Relaxed structures from a DFT study of an O vacancy near the interface of amorphous Al2O3 on amorphous InGaZn4O7

They can include metastable forms and reference structures, such as a clean host or a free molecule. Learned potentials proposed many of the starting structures, and made any amorphous part.

A reaction's end (Al52Ga11H2In11O154Zn44, charge +2), relaxed in r2SCAN:
274
Lattice="11 0 0 0 11 0 0 0 25.5228" pbc="T T T"
Zn 0.623 1.308 0.064
Zn 3.578 4.287 0.124
Zn 2.401 6.76 0.145
O 5.563 3.873 0.164
Al 10.583 4.57 0.344
In 7.393 5.915 0.331
O 8.559 7.72 0.265
Zn 5.05 8.578 0.332
Ga 6.583 0.472 0.453
Zn 10.589 7.915 0.505
O 6.996 9.708 0.586
O 3.177 8.723 0.736
Zn 8.849 1.599 1.355
O 5.935 7.156 1.395
O 2.966 5.552 1.478
O 4.058 1.85 1.613
O 10.625 1.405 1.831
O 6.992 1.412 2.015
O 10.699 4.47 2.134
O 7.487 4.811 2.211
O 0.783 7.648 2.2
In 7.724 8.496 2.171
In 5.762 3.167 2.308
Zn 4.426 6.446 2.446
Zn 1.233 5.737 2.532
Zn 2.415 8.834 2.56
H 6.926 5.471 2.657
O 9.609 9.44 2.892
Zn 0.048 10.791 2.881
Ga 3.141 1.163 3.08
Zn 0.275 2.826 3.118
O 2.017 10.681 3.107
H 8.165 7.08 3.179
O 4.871 4.773 3.433
O 3.883 7.941 3.633
O 6.944 9.836 3.603
O 2.107 2.592 3.667
Zn 10.514 7.779 3.741
Zn 6.646 0.881 3.972
In 8.717 4.417 3.999
O 4.67 1.412 4.121
O 7.081 2.924 4.183
O 1.932 5.573 4.421
Zn 5.457 8.875 4.46
Ga 8.769 10.076 4.545
In 3.256 3.928 4.748
O 10.415 0.168 4.775
O 10.275 3.253 4.811
O 9.886 6.14 4.779
Zn 5.697 5.725 5.016
O 0.923 8.373 5.02
Zn 2.635 7.398 5.09
Zn 1.033 10.303 5.432
O 7.867 0.395 5.5
O 7.559 5.178 5.6
O 6.323 7.44 5.574
O 9.07 8.563 5.55
In 0.359 4.909 5.72
Zn 4.347 0.578 5.811
Ga 8.131 6.962 5.94
Zn 9.554 1.569 5.985
O 4.693 4.455 6.121
O 5.132 9.842 6.091
O 2.513 0.274 6.212
In 6.615 3.25 6.279
O 1.86 3.648 6.613
O 3.335 7.794 6.848
In 10.723 8.025 6.822
Zn 6.724 10.791 6.948
Zn 1.617 1.698 7.045
O 5.564 1.491 7.079
O 8.332 2.487 7.236
Zn 5.381 8.239 7.298
O 0.597 6.186 7.418
O 0.805 9.617 7.481
Zn 2.849 9.634 7.48
O 10.814 1.536 7.61
O 8.883 7.122 7.717
Zn 4.723 5.057 8.018
Zn 2.411 6.811 8.206
O 6.28 4.006 8.295
O 6.73 9.536 8.399
Ga 2 3.878 8.504
O 5.62 6.734 8.514
Zn 4.33 1.256 8.601
Zn 9.796 2.922 8.584
Zn 0.102 10.945 8.701
Zn 7.089 2.327 8.84
O 2.637 2.173 8.862
O 3.905 10.363 8.923
Zn 7.273 5.605 8.973
Zn 10.262 5.767 8.968
O 3.136 5.166 9.11
In 8.344 8.578 9.331
O 0.426 4.039 9.399
O 8.822 4.528 9.35
O 9.572 10.21 9.678
O 2.316 7.819 9.784
O 5.771 1.378 9.969
O 8.646 2.078 10.109
Zn 5.7 10.243 10.089
O 10.426 7.208 10.239
O 1.208 0.025 10.298
Zn 5.507 7.273 10.38
O 7.523 7.049 10.455
In 2.868 9.643 10.703
Ga 8.604 0.4 10.836
In 2.202 1.743 10.991
Ga 1.082 7.309 11.028
Ga 8.462 3.709 11.133
Zn 3.473 5.128 11.245
O 4.773 8.842 11.228
O 7.299 10.205 11.221
O 6.634 3.941 11.322
Ga 5.455 2.501 11.392
Zn 0.446 4.418 11.383
O 3.748 3.213 11.48
Zn 10.828 10.041 11.464
O 3.558 0.344 11.781
O 9.65 4.967 11.842
Zn 8.998 6.937 11.77
O 4.948 6.151 11.934
O 1.718 5.81 12.004
O 1.226 8.838 12.04
O 0.738 2.677 12.145
O 9.759 0.428 12.244
O 9.434 8.651 12.63
Zn 6.478 5.323 12.766
O 8.463 2.67 12.871
Zn 4.745 7.849 12.978
Zn 7.773 9.572 13.013
O 5.682 1.619 13.099
Ga 10.195 2.016 13.151
Al 4.164 0.538 13.398
O 8.015 6.231 13.6
Zn 0.031 8.572 13.692
Zn 9.677 5.279 13.808
O 3.019 7.534 13.862
Zn 4.317 3.282 14.042
Al 2.012 6.081 14.022
Ga 7.123 2.438 14.105
Zn 1.591 2.678 14.142
O 6.355 8.314 14.078
O 3.224 1.674 14.249
O 2.715 4.43 14.198
O 0.225 6.657 14.212
O 6.178 4.079 14.311
O 4.24 9.979 14.3
O 0.239 1.237 14.398
O 10.511 3.703 14.381
O 7.213 10.632 14.566
O 1.247 9.616 14.824
Al 2.869 8.922 14.926
Al 7.574 7.306 14.963
Al 5.796 9.751 15.225
Al 0.367 10.985 15.539
O 7.795 1.883 15.742
O 9.058 7.803 15.822
Al 8.129 0.176 15.944
O 9.709 10.407 15.924
Al 5.885 4.766 16.042
O 4.34 5.687 15.984
O 1.823 6.01 15.977
Al 0.174 6.7 16.045
O 4.578 3.239 16.13
Al 10.741 3.748 16.102
Al 2.957 4.425 16.125
O 1.484 3.244 16.238
O 6.829 6.355 16.222
O 5.319 0.149 16.518
O 10.09 5.396 16.564
O 3.193 8.415 16.574
O 6.378 8.887 16.669
Al 9.726 8.956 16.947
O 7.373 4.13 16.965
O 0.89 0.506 17.056
Al 4.817 1.769 17.074
O 0.327 8.186 17.05
O 9.837 2.829 17.231
Al 3.487 6.489 17.373
Al 1.594 1.977 17.506
Al 7.937 2.507 17.516
Al 8.515 5.363 17.505
O 7.725 0.018 17.694
Al 6.404 7.448 17.776
Al 1.917 8.649 17.801
O 3.265 1.52 17.911
O 3.058 4.714 17.908
Al 6.066 10.237 17.94
O 6.135 2.311 18.191
O 4.998 6.552 18.415
O 7.753 6.581 18.561
O 2.394 7.184 18.6
O 9.452 9.408 18.649
O 2.198 10.019 18.835
O 1.07 2.913 18.909
O 5.96 8.813 19.044
O 8.759 1.886 19.097
Al 10.171 3.053 19.083
O 9.148 4.554 19.063
Al 8.917 0.121 19.211
Al 3.297 0.339 19.232
O 5.056 0.109 19.296
Al 2.472 4.155 19.44
Al 5.697 3.07 19.703
O 6.414 4.663 20.047
O 1.109 5.264 20.042
Al 9.966 8.468 20.039
O 3.887 3.071 20.086
Al 8.158 5.587 20.122
Al 5.158 5.91 20.05
O 0.692 8.381 20.141
O 10.653 0.222 20.254
Al 1.98 6.934 20.3
Al 1.157 10.114 20.399
O 9.316 6.952 20.457
Al 4.983 8.631 20.509
O 7.729 10.774 20.528
O 3.543 5.555 20.631
Al 6.075 0.31 20.815
O 2.417 0.409 20.789
O 10.505 3.012 20.939
O 3.258 8.315 20.943
O 5.848 2.028 21.134
O 5.816 7.159 21.156
Al 0.543 4.349 21.404
Al 10.722 1.404 21.647
O 9.473 9.136 21.634
O 5.255 9.956 21.625
Al 4.191 2.58 21.816
O 8.351 5.495 22.002
O 2.138 3.748 22.071
O 1.776 6.598 22.122
Al 8.995 7.252 22.175
Al 8.381 10.448 22.192
O 0.924 10.025 22.357
O 9.211 1.086 22.49
Al 3.246 5.316 22.491
Al 2.308 0.282 22.577
Al 2.904 8.055 22.7
O 3.909 1.123 22.802
O 4.638 4.017 22.803
O 6.806 0.274 22.964
O 1.021 1.58 22.968
O 10.771 4.772 22.973
Al 5.909 7.229 23.009
O 4.148 6.834 23.14
O 7.618 7.843 23.069
Al 8.941 4.512 23.293
O 10.383 7.458 23.285
Al 5.036 10.523 23.342
O 7.517 3.324 23.369
Al 10.585 9.272 23.365
Al 7.867 1.61 23.485
O 3.23 9.799 23.469
Al 0.752 6.336 23.647
Al 1.582 3.277 23.778
Al 5.982 4.126 23.933
O 8.938 9.912 23.883
O 2.27 5.099 24.126
O 6.389 5.817 24.055
O 5.744 8.85 24.077
O 1.873 7.838 24.192
Al 7.693 8.867 24.562
O 2.931 2.713 24.799
O 5.025 0.364 25.04
Al 2.099 9.506 24.992
O 0.309 3.149 25.104
O 8.986 4.738 25.084
O 0.273 9.528 25.085
O 8.014 1.371 25.203
O 2.201 0.246 25.506
Al 3.608 1.305 25.507
O 0.317 6.124 25.459

A reaction's end (Al52Ga11H2In11O154Zn44, charge +2), relaxed in r2SCAN:
274
Lattice="11 0 0 0 11 0 0 0 25.5228" pbc="T T T"
O 2.182 0.301 0.002
Al 3.616 1.335 0.023
Zn 0.53 1.295 0.137
Zn 3.609 4.353 0.054
O 5.627 3.961 0.156
Zn 2.35 6.852 0.235
Al 10.694 4.559 0.273
O 8.555 7.66 0.311
Zn 5.079 8.552 0.315
Ga 6.66 0.556 0.436
Zn 10.6 7.906 0.445
In 7.407 5.71 0.467
O 7.044 9.782 0.477
O 3.236 8.799 0.745
Zn 8.655 2.358 1.366
O 3.069 5.6 1.443
O 6.067 7.178 1.488
O 3.991 1.925 1.65
O 10.418 1.48 1.805
O 7.836 4.182 2.007
O 10.944 4.416 2.019
In 7.725 8.634 2.021
O 6.912 1.391 2.064
O 0.9 7.627 2.112
In 5.783 3.196 2.299
Zn 1.333 5.69 2.522
Zn 4.487 6.463 2.47
Zn 2.422 8.894 2.549
Zn 10.839 10.853 2.804
O 9.576 9.252 2.894
Ga 3.083 1.146 3.08
Zn 0.249 2.801 3.084
O 1.874 10.7 3.107
H 7.536 6.694 3.235
O 4.871 4.761 3.434
H 8.241 6.757 3.511
Zn 10.632 7.676 3.644
O 3.853 7.952 3.627
O 6.949 9.668 3.616
O 2.061 2.549 3.745
Zn 6.596 0.866 3.982
In 8.611 4.319 4.002
O 4.613 1.233 4.121
O 6.959 2.901 4.299
O 1.973 5.562 4.426
O 9.97 5.986 4.421
Zn 5.396 8.847 4.491
Ga 8.703 9.944 4.569
O 10.312 0.049 4.742
O 10.208 3.167 4.796
In 3.241 3.897 4.76
Zn 5.699 5.643 4.993
O 0.883 8.326 5.009
Zn 2.622 7.379 5.092
Zn 1.02 10.272 5.298
O 7.802 0.303 5.483
O 8.96 8.378 5.517
In 0.312 4.868 5.619
O 6.15 7.379 5.65
O 7.588 5.204 5.66
Zn 4.268 0.522 5.845
Zn 9.478 1.51 5.958
O 4.661 4.428 6.144
O 5.106 9.814 6.113
O 2.425 0.221 6.215
Ga 7.885 6.99 6.185
In 6.547 3.227 6.351
O 1.8 3.631 6.591
In 10.639 7.998 6.783
O 3.236 7.796 6.874
Zn 1.543 1.686 6.989
Zn 6.668 10.779 6.975
O 5.489 1.457 7.097
O 8.256 2.405 7.261
O 0.478 6.142 7.35
Zn 5.228 8.262 7.371
O 0.687 9.587 7.467
Zn 2.688 9.616 7.529
O 10.748 1.513 7.577
O 8.807 7.154 7.815
Zn 4.667 5.06 8.028
Zn 2.289 6.775 8.191
O 6.207 3.977 8.357
O 6.674 9.526 8.433
Ga 1.941 3.849 8.479
O 5.574 6.724 8.537
Zn 4.266 1.222 8.613
Zn 9.741 2.896 8.566
Zn 0.042 10.936 8.686
O 2.574 2.145 8.837
Zn 7.04 2.284 8.873
O 3.841 10.323 8.915
Zn 10.2 5.75 8.961
O 3.059 5.153 9.089
Zn 7.191 5.555 9.087
O 0.371 4.02 9.381
O 8.774 4.5 9.351
In 8.27 8.594 9.428
O 9.54 10.204 9.701
O 2.265 7.807 9.765
O 5.716 1.345 9.989
O 8.61 2.057 10.123
Zn 5.655 10.241 10.115
O 1.169 0.009 10.279
O 10.391 7.173 10.252
Zn 5.445 7.263 10.397
O 7.466 7.021 10.513
In 2.826 9.625 10.711
Ga 8.581 0.389 10.862
In 2.164 1.727 10.97
Ga 1.048 7.293 11.027
Ga 8.443 3.686 11.146
Zn 3.436 5.11 11.248
O 4.735 8.839 11.242
O 7.288 10.163 11.219
O 6.611 3.933 11.324
Ga 5.42 2.501 11.393
O 3.712 3.199 11.439
Zn 0.419 4.407 11.361
Zn 10.802 10.031 11.46
O 3.513 0.333 11.789
O 9.627 4.946 11.846
Zn 8.983 6.915 11.789
O 4.912 6.133 11.948
O 1.692 5.797 11.999
O 1.202 8.825 12.035
O 0.717 2.67 12.132
O 9.737 0.413 12.268
O 9.423 8.641 12.628
Zn 6.463 5.324 12.768
O 8.452 2.657 12.874
Zn 4.74 7.839 12.994
Zn 7.77 9.562 13.027
O 5.665 1.615 13.094
Ga 10.19 2.01 13.158
Al 4.143 0.535 13.397
O 8.008 6.225 13.606
Zn 0.019 8.577 13.696
Zn 9.67 5.27 13.813
O 3.004 7.533 13.851
Al 2 6.077 14.011
Ga 7.113 2.429 14.106
Zn 1.594 2.685 14.13
Zn 4.323 3.277 14.072
O 6.353 8.315 14.081
O 2.722 4.431 14.185
O 0.213 6.658 14.198
O 3.224 1.676 14.262
O 6.183 4.076 14.311
O 4.238 9.979 14.301
O 0.256 1.234 14.385
O 10.514 3.695 14.377
O 7.214 10.639 14.564
O 1.247 9.615 14.823
Al 2.867 8.918 14.921
Al 7.579 7.31 14.966
Al 5.795 9.759 15.228
Al 0.379 10.993 15.538
O 7.807 1.885 15.737
O 9.069 7.811 15.815
Al 8.139 0.177 15.942
O 9.72 10.411 15.917
Al 5.895 4.772 16.045
O 4.347 5.697 15.973
O 1.813 6.004 15.953
Al 0.172 6.706 16.032
O 4.594 3.25 16.138
Al 10.756 3.752 16.098
Al 2.954 4.445 16.12
O 1.496 3.251 16.233
O 6.834 6.362 16.221
O 5.334 0.154 16.518
O 10.095 5.398 16.55
O 3.205 8.408 16.564
O 6.399 8.896 16.666
Al 9.74 8.963 16.946
O 7.39 4.137 16.963
O 0.338 8.184 17.047
O 0.897 0.524 17.052
Al 4.837 1.777 17.075
O 9.852 2.836 17.228
Al 3.525 6.499 17.379
Al 1.613 1.989 17.506
Al 7.958 2.512 17.511
Al 8.536 5.363 17.506
O 7.746 0.027 17.694
Al 6.434 7.458 17.776
Al 1.931 8.646 17.797
O 3.285 1.527 17.905
O 3.072 4.732 17.9
Al 6.093 10.242 17.939
O 6.162 2.314 18.183
O 5.034 6.556 18.408
O 7.79 6.598 18.55
O 2.43 7.194 18.599
O 9.479 9.428 18.645
O 2.219 10.026 18.81
O 1.094 2.932 18.906
O 5.998 8.821 19.047
O 8.78 1.899 19.096
Al 10.194 3.065 19.082
O 9.177 4.569 19.06
Al 8.947 0.137 19.217
Al 3.326 0.334 19.212
O 5.084 0.112 19.289
Al 2.506 4.175 19.442
Al 5.742 3.09 19.691
O 6.454 4.683 20.034
O 1.143 5.286 20.041
Al 5.195 5.926 20.049
Al 10.006 8.495 20.035
O 3.937 3.097 20.07
Al 8.194 5.615 20.116
O 0.732 8.397 20.126
O 10.688 0.236 20.248
Al 2.023 6.953 20.301
O 9.358 6.978 20.442
Al 1.195 10.126 20.39
Al 5.038 8.651 20.528
O 7.764 10.798 20.543
O 3.576 5.579 20.619
Al 6.106 0.329 20.798
O 2.462 0.408 20.765
O 10.528 3.025 20.934
O 3.31 8.346 20.948
O 5.899 2.045 21.119
O 5.859 7.166 21.154
Al 0.577 4.357 21.392
Al 10.76 1.418 21.641
O 9.521 9.166 21.631
O 5.323 9.977 21.643
Al 4.244 2.604 21.8
O 2.184 3.759 22.037
O 8.373 5.533 21.986
O 1.829 6.637 22.117
Al 9.043 7.277 22.161
Al 8.415 10.47 22.212
O 0.98 10.026 22.346
O 9.261 1.099 22.513
Al 3.282 5.334 22.48
Al 2.366 0.293 22.55
Al 2.961 8.076 22.71
O 3.968 1.134 22.757
O 4.694 4.055 22.774
O 1.089 1.584 22.911
O 10.801 4.823 22.933
O 6.862 0.3 23.022
Al 5.961 7.227 23.015
O 7.656 7.88 23.025
O 4.199 6.838 23.134
O 7.558 3.365 23.329
Al 8.984 4.55 23.268
O 10.428 7.482 23.28
Al 10.632 9.292 23.351
Al 5.083 10.573 23.359
Al 7.923 1.655 23.509
O 3.278 9.838 23.481
Al 0.81 6.352 23.625
Al 1.662 3.237 23.744
Al 6.037 4.178 23.901
O 8.985 9.908 23.893
O 2.299 5.096 24.094
O 6.478 5.858 24.101
O 5.773 8.837 24.078
O 1.935 7.867 24.203
Al 7.719 8.855 24.528
O 3.046 2.736 24.74
O 0.371 3.119 25.026
Al 2.137 9.556 24.991
O 5.052 0.413 25.068
O 9.073 4.735 25.052
O 0.307 9.54 25.084
O 8.049 1.53 25.243
O 0.363 6.146 25.414

A reaction's end (Al52Ga11H2In11O154Zn44, charge +2), relaxed in HSE06:
274
Lattice="11 0 0 0 11 0 0 0 25.5228" pbc="T T T"
Zn 0.638 1.317 0.056
Zn 3.59 4.282 0.109
Zn 2.413 6.762 0.107
O 5.573 3.868 0.157
Al 10.615 4.577 0.31
In 7.423 5.928 0.323
O 8.567 7.73 0.259
Zn 5.063 8.578 0.321
Ga 6.592 0.478 0.44
Zn 10.604 7.918 0.486
O 7.004 9.715 0.575
O 3.182 8.72 0.706
Zn 8.853 1.621 1.326
O 2.986 5.566 1.449
O 5.954 7.154 1.384
O 4.06 1.856 1.596
O 10.626 1.413 1.817
O 6.994 1.43 1.997
O 10.765 4.47 2.085
O 7.51 4.818 2.213
O 0.779 7.652 2.195
In 7.734 8.506 2.156
In 5.765 3.177 2.289
Zn 4.436 6.449 2.43
Zn 1.256 5.747 2.503
Zn 2.417 8.843 2.53
H 6.959 5.494 2.636
O 9.6 9.447 2.891
Zn 0.037 10.806 2.884
Ga 3.14 1.162 3.057
Zn 0.287 2.847 3.097
O 2.01 10.691 3.067
H 8.168 7.081 3.155
O 4.865 4.764 3.418
O 3.872 7.939 3.621
O 6.943 9.821 3.588
O 2.123 2.596 3.664
Zn 10.503 7.777 3.73
Zn 6.629 0.869 3.95
In 8.678 4.404 4.039
O 4.662 1.333 4.1
O 7.047 2.932 4.19
O 1.923 5.573 4.418
Zn 5.458 8.864 4.455
Ga 8.756 10.066 4.539
In 3.24 3.946 4.736
O 10.396 0.161 4.775
O 10.264 3.267 4.785
O 9.865 6.126 4.775
Zn 5.7 5.697 5.01
O 0.9 8.368 5.024
Zn 2.623 7.417 5.084
O 7.851 0.385 5.482
O 9.056 8.552 5.541
Zn 0.992 10.293 5.464
O 7.547 5.17 5.626
O 6.309 7.422 5.565
In 0.35 4.913 5.699
Zn 4.306 0.545 5.8
Ga 8.11 6.962 5.935
Zn 9.528 1.555 5.992
O 4.672 4.441 6.107
O 5.127 9.828 6.083
O 2.476 0.26 6.236
In 6.582 3.226 6.289
O 1.828 3.653 6.613
In 10.699 8.001 6.803
O 3.303 7.797 6.856
Zn 6.689 10.803 6.935
O 5.517 1.488 7.061
Zn 1.594 1.707 7.055
O 8.299 2.473 7.239
Zn 5.356 8.237 7.295
O 0.564 6.176 7.404
O 0.757 9.589 7.488
Zn 2.805 9.628 7.51
O 10.79 1.519 7.615
O 8.861 7.138 7.71
Zn 4.713 5.072 8.007
Zn 2.376 6.812 8.215
O 6.264 4.014 8.283
O 6.714 9.558 8.405
Ga 1.98 3.88 8.504
O 5.616 6.74 8.518
Zn 4.31 1.255 8.608
Zn 9.774 2.905 8.595
Zn 0.077 10.925 8.711
O 2.612 2.177 8.866
Zn 7.073 2.357 8.867
O 3.881 10.364 8.934
Zn 7.271 5.609 8.96
Zn 10.257 5.755 8.989
O 3.119 5.165 9.089
In 8.313 8.586 9.296
O 0.413 4.037 9.407
O 8.806 4.521 9.361
O 9.543 10.191 9.691
O 2.309 7.827 9.792
O 5.749 1.392 9.973
O 8.63 2.076 10.124
Zn 5.691 10.255 10.106
O 1.204 0.016 10.297
O 10.449 7.178 10.266
O 7.533 7.072 10.441
Zn 5.512 7.275 10.391
In 2.861 9.644 10.712
Ga 8.6 0.399 10.852
In 2.19 1.73 10.992
Ga 1.099 7.301 11.048
Ga 8.454 3.703 11.15
O 4.761 8.843 11.229
O 6.63 3.921 11.35
Zn 3.477 5.115 11.269
O 7.276 10.247 11.258
Ga 5.439 2.492 11.409
Zn 0.438 4.414 11.4
O 3.735 3.199 11.463
Zn 10.815 10.016 11.458
O 3.538 0.341 11.799
Zn 9.001 6.947 11.763
O 9.638 4.957 11.856
O 4.955 6.152 11.942
O 1.724 5.802 12.017
O 1.23 8.835 12.047
O 0.742 2.668 12.149
O 9.779 0.434 12.231
O 9.442 8.656 12.64
Zn 6.475 5.312 12.789
O 8.469 2.657 12.894
Zn 4.74 7.856 12.983
Zn 7.775 9.573 13.024
O 5.667 1.624 13.118
Ga 10.203 2.006 13.155
Al 4.151 0.538 13.411
O 8.012 6.238 13.611
Zn 0.043 8.569 13.705
Zn 9.679 5.286 13.821
O 3.019 7.538 13.881
Al 2.023 6.081 14.05
Ga 7.126 2.429 14.121
Zn 4.321 3.266 14.093
O 6.356 8.322 14.086
Zn 1.586 2.682 14.156
O 2.725 4.432 14.218
O 0.238 6.658 14.234
O 3.215 1.671 14.261
O 6.183 4.067 14.333
O 4.239 9.983 14.318
O 0.228 1.242 14.418
O 10.528 3.713 14.391
O 7.219 10.635 14.584
O 1.25 9.626 14.842
Al 2.868 8.927 14.944
Al 7.568 7.311 14.975
Al 5.801 9.755 15.234
Al 0.369 10.994 15.558
O 7.797 1.878 15.761
O 9.044 7.811 15.835
O 9.713 10.411 15.942
Al 8.128 0.171 15.965
O 4.343 5.679 15.999
O 1.833 6.008 15.994
Al 10.754 3.757 16.109
Al 2.963 4.425 16.143
Al 5.889 4.765 16.057
Al 0.19 6.697 16.061
O 4.587 3.235 16.158
O 6.815 6.358 16.224
O 1.492 3.25 16.254
O 5.33 0.151 16.533
O 10.098 5.403 16.573
O 3.188 8.41 16.586
O 6.371 8.885 16.674
O 7.383 4.136 16.971
Al 9.727 8.955 16.953
O 0.894 0.524 17.067
Al 4.832 1.765 17.1
O 0.326 8.182 17.056
O 9.842 2.854 17.238
Al 3.49 6.487 17.382
Al 1.606 1.986 17.52
Al 7.95 2.518 17.521
Al 8.532 5.353 17.52
O 7.73 0 17.707
Al 6.408 7.443 17.776
Al 1.915 8.641 17.81
O 3.273 1.517 17.924
O 3.067 4.715 17.921
Al 6.074 10.229 17.945
O 6.152 2.316 18.205
O 4.999 6.56 18.423
O 7.757 6.572 18.558
O 2.392 7.177 18.602
O 9.466 9.41 18.653
O 2.198 10.015 18.834
O 1.079 2.921 18.918
O 5.974 8.809 19.047
O 8.778 1.878 19.083
Al 10.181 3.054 19.085
O 9.153 4.553 19.077
Al 8.925 0.117 19.211
Al 3.304 0.325 19.231
O 5.062 0.103 19.296
Al 2.485 4.159 19.452
Al 5.706 3.076 19.711
O 1.12 5.264 20.046
Al 9.977 8.475 20.043
O 3.902 3.078 20.093
O 6.419 4.669 20.051
Al 8.159 5.595 20.122
Al 5.165 5.915 20.052
O 0.702 8.382 20.143
O 10.66 0.219 20.254
Al 1.993 6.93 20.301
Al 1.162 10.115 20.399
O 9.306 6.967 20.452
Al 5 8.63 20.509
O 7.739 10.78 20.529
O 3.554 5.555 20.632
Al 6.085 0.311 20.813
O 2.427 0.402 20.782
O 10.514 3.008 20.938
O 3.277 8.31 20.935
O 5.857 2.028 21.134
O 5.827 7.159 21.158
Al 0.553 4.343 21.399
Al 10.735 1.4 21.642
O 9.482 9.141 21.635
O 5.269 9.957 21.62
Al 4.205 2.582 21.817
O 8.362 5.502 21.998
O 2.15 3.751 22.062
O 1.794 6.597 22.113
Al 9 7.258 22.17
Al 8.394 10.457 22.189
O 0.93 10.036 22.351
O 9.223 1.089 22.488
Al 3.255 5.316 22.485
Al 2.319 0.284 22.568
Al 2.923 8.053 22.686
O 3.917 1.125 22.795
O 4.651 4.016 22.808
O 1.037 1.584 22.948
O 6.817 0.279 22.953
O 10.78 4.78 22.959
Al 5.922 7.229 23.008
O 4.162 6.833 23.137
O 7.628 7.84 23.071
Al 8.954 4.522 23.287
O 10.393 7.461 23.267
Al 5.045 10.524 23.332
O 7.534 3.333 23.368
Al 10.595 9.272 23.352
Al 7.875 1.616 23.47
O 3.244 9.8 23.45
Al 0.763 6.342 23.623
Al 1.595 3.276 23.76
Al 5.998 4.131 23.933
O 8.947 9.914 23.875
O 2.283 5.1 24.112
O 6.402 5.82 24.064
O 5.756 8.853 24.067
O 1.88 7.847 24.16
Al 7.7 8.873 24.553
O 2.931 2.711 24.792
O 5.035 0.366 25.029
Al 2.107 9.509 24.963
O 0.316 3.15 25.069
O 9.005 4.75 25.076
O 0.285 9.526 25.065
O 8.013 1.374 25.185
O 0.335 6.136 25.43
O 2.211 0.247 25.477
Al 3.617 1.304 25.488
